Relaxed structures: Pnma HfSi(210) on 4H SiC(11-20)

1 cell of HfSi(210) on 1 of SiC(11-20), with [001] along [1-100]; the film is strained by +2.0% and −1.1% in the plane and −0.1% along its normal. The learned potential PET-MAD placed the film on the substrate, for up to three pairs of terminations. DFT then relaxed up to 6 Å on each side of the interface, with the rest of the substrate held and the rest of the film rigid, and the same atoms of each slab alone.

The interface (48 C, 20 Hf and 68 Si atoms), relaxed in r2SCAN+rVV10:
136
Lattice="5.3243 0 0 0 10.0628 0 0 0 43.2" pbc="T T F"
C 2.645 1.851 6.798
C 2.679 6.88 6.802
C 0.902 4.351 6.879
C 4.418 9.383 6.88
Si 2.85 0.123 7.039
Si 2.468 5.153 7.043
Si 1.081 2.62 7.067
Si 4.242 7.652 7.069
C 5.302 1.866 8.335
Si 3.545 2.509 8.289
C 3.55 4.388 8.333
Si 5.302 5.022 8.314
C 0.02 6.898 8.336
Si 1.777 7.544 8.289
C 1.769 9.423 8.333
Si 0.018 10.053 8.316
C 2.665 1.886 9.873
Si 0.885 2.518 9.904
C 0.871 4.41 9.885
Si 2.649 5.029 9.9
C 2.658 6.919 9.872
Si 4.438 7.549 9.904
C 4.45 9.441 9.888
Si 2.672 10.06 9.9
C 5.322 1.882 11.425
Si 3.547 2.513 11.418
C 3.547 4.406 11.421
Si 5.322 5.027 11.424
C 0.002 6.913 11.424
Si 1.776 7.545 11.418
C 1.777 9.437 11.422
Si 0.002 10.059 11.424
C 2.662 1.884 12.958
Si 0.887 2.515 12.958
C 0.887 4.407 12.958
Si 2.662 5.03 12.958
C 2.662 6.916 12.958
Si 4.437 7.546 12.958
C 4.437 9.438 12.958
Si 2.662 10.062 12.958
C 0 1.884 14.495
Si 3.549 2.515 14.495
C 3.549 4.407 14.495
Si 0 5.03 14.495
C 0 6.916 14.495
Si 1.775 7.546 14.495
C 1.775 9.438 14.495
Si 0 10.062 14.495
C 2.662 1.884 16.032
Si 0.887 2.515 16.032
C 0.887 4.407 16.032
Si 2.662 5.03 16.032
C 2.662 6.916 16.032
Si 4.437 7.546 16.032
C 4.437 9.438 16.032
Si 2.662 10.062 16.032
C 0 1.884 17.569
Si 3.549 2.515 17.569
C 3.549 4.407 17.569
Si 0 5.03 17.569
C 0 6.916 17.569
Si 1.775 7.546 17.569
C 1.775 9.438 17.569
Si 0 10.062 17.569
Si 2.667 0.002 19.101
C 2.67 1.887 19.106
Si 0.893 2.515 19.114
C 0.884 4.408 19.107
Si 2.657 5.033 19.101
C 2.654 6.918 19.106
Si 4.431 7.547 19.114
C 4.44 9.44 19.107
Si 0.012 0.004 20.639
Si 3.569 2.521 20.636
C 3.542 4.412 20.638
Si 5.312 5.035 20.639
Si 1.755 7.552 20.636
C 1.782 9.443 20.639
C 0.02 1.889 20.667
C 5.304 6.92 20.667
Si 2.691 0.012 22.158
C 2.699 1.888 22.172
Si 0.917 2.504 22.233
C 0.881 4.396 22.168
Si 2.633 5.043 22.158
C 2.626 6.919 22.172
Si 4.408 7.535 22.233
C 4.444 9.427 22.168
Si 3.625 2.527 23.693
C 3.51 4.442 23.695
Si 5.315 5.015 23.697
Si 1.7 7.559 23.693
C 1.814 9.473 23.695
Si 0.01 10.046 23.697
C 0.076 1.902 23.793
C 5.249 6.933 23.793
Si 2.19 0.461 25.31
Si 3.135 5.492 25.31
Hf 1.838 3.164 25.591
Hf 3.488 8.196 25.591
Hf 4.678 1.203 26.02
Hf 0.647 6.234 26.02
Si 4.618 3.845 26.321
Si 0.708 8.876 26.321
Si 3.215 2.817 27.946
Si 2.111 7.849 27.946
Hf 2.006 0.466 28.088
Hf 3.32 5.498 28.088
Hf 0.663 3.439 28.584
Hf 4.663 8.47 28.585
Si 4.717 1.073 28.769
Si 0.609 6.104 28.769
Si 3.254 0.083 30.458
Si 2.072 5.114 30.458
Hf 3.333 2.749 30.628
Hf 1.994 7.777 30.628
Hf 0.671 0.694 31.119
Hf 4.655 5.728 31.119
Si 0.593 3.36 31.287
Si 4.736 8.392 31.287
Si 2.067 2.443 32.957
Si 3.261 7.474 32.957
Hf 3.352 0.075 33.165
Hf 1.972 5.105 33.162
Hf 4.638 3.056 33.662
Hf 0.687 8.087 33.661
Si 0.65 0.693 33.793
Si 4.678 5.724 33.793
Hf 2 2.461 35.594
Hf 3.33 7.494 35.594
Si 3.306 4.808 35.741
Si 2.019 9.838 35.746
Hf 4.629 0.392 36.032
Hf 0.694 5.425 36.031
Si 4.758 3.014 36.461
Si 0.572 8.047 36.463

The strained slab of Pnma HfSi(210) alone (20 Hf and 20 Si atoms), relaxed in r2SCAN+rVV10:
40
Lattice="5.3243 0 0 0 10.0628 0 0 0 25.6" pbc="T T F"
Si 2.104 0.661 7.215
Si 3.228 5.693 7.214
Hf 1.982 3.275 7.645
Hf 3.349 8.306 7.645
Si 4.694 3.895 7.904
Si 0.638 8.926 7.904
Hf 4.668 1.225 8.07
Hf 0.663 6.256 8.07
Si 3.324 2.945 9.869
Si 2.007 7.976 9.869
Hf 1.986 0.581 10.017
Hf 3.345 5.612 10.017
Hf 0.693 3.54 10.505
Hf 4.638 8.571 10.505
Si 4.736 1.173 10.71
Si 0.595 6.205 10.71
Si 3.257 0.218 12.385
Si 2.075 5.249 12.385
Hf 3.335 2.884 12.555
Hf 1.996 7.911 12.555
Hf 0.674 0.829 13.046
Hf 4.657 5.863 13.046
Si 0.595 3.495 13.214
Si 4.739 8.527 13.214
Si 2.069 2.577 14.884
Si 3.263 7.609 14.884
Hf 3.355 0.21 15.092
Hf 1.974 5.24 15.089
Hf 4.641 3.19 15.589
Hf 0.689 8.222 15.588
Si 0.652 0.827 15.72
Si 4.68 5.859 15.719
Hf 2.002 2.595 17.521
Hf 3.333 7.629 17.521
Si 3.308 4.943 17.668
Si 2.022 9.973 17.673
Hf 4.632 0.527 17.959
Hf 0.696 5.559 17.958
Si 4.76 3.149 18.387
Si 0.575 8.181 18.39
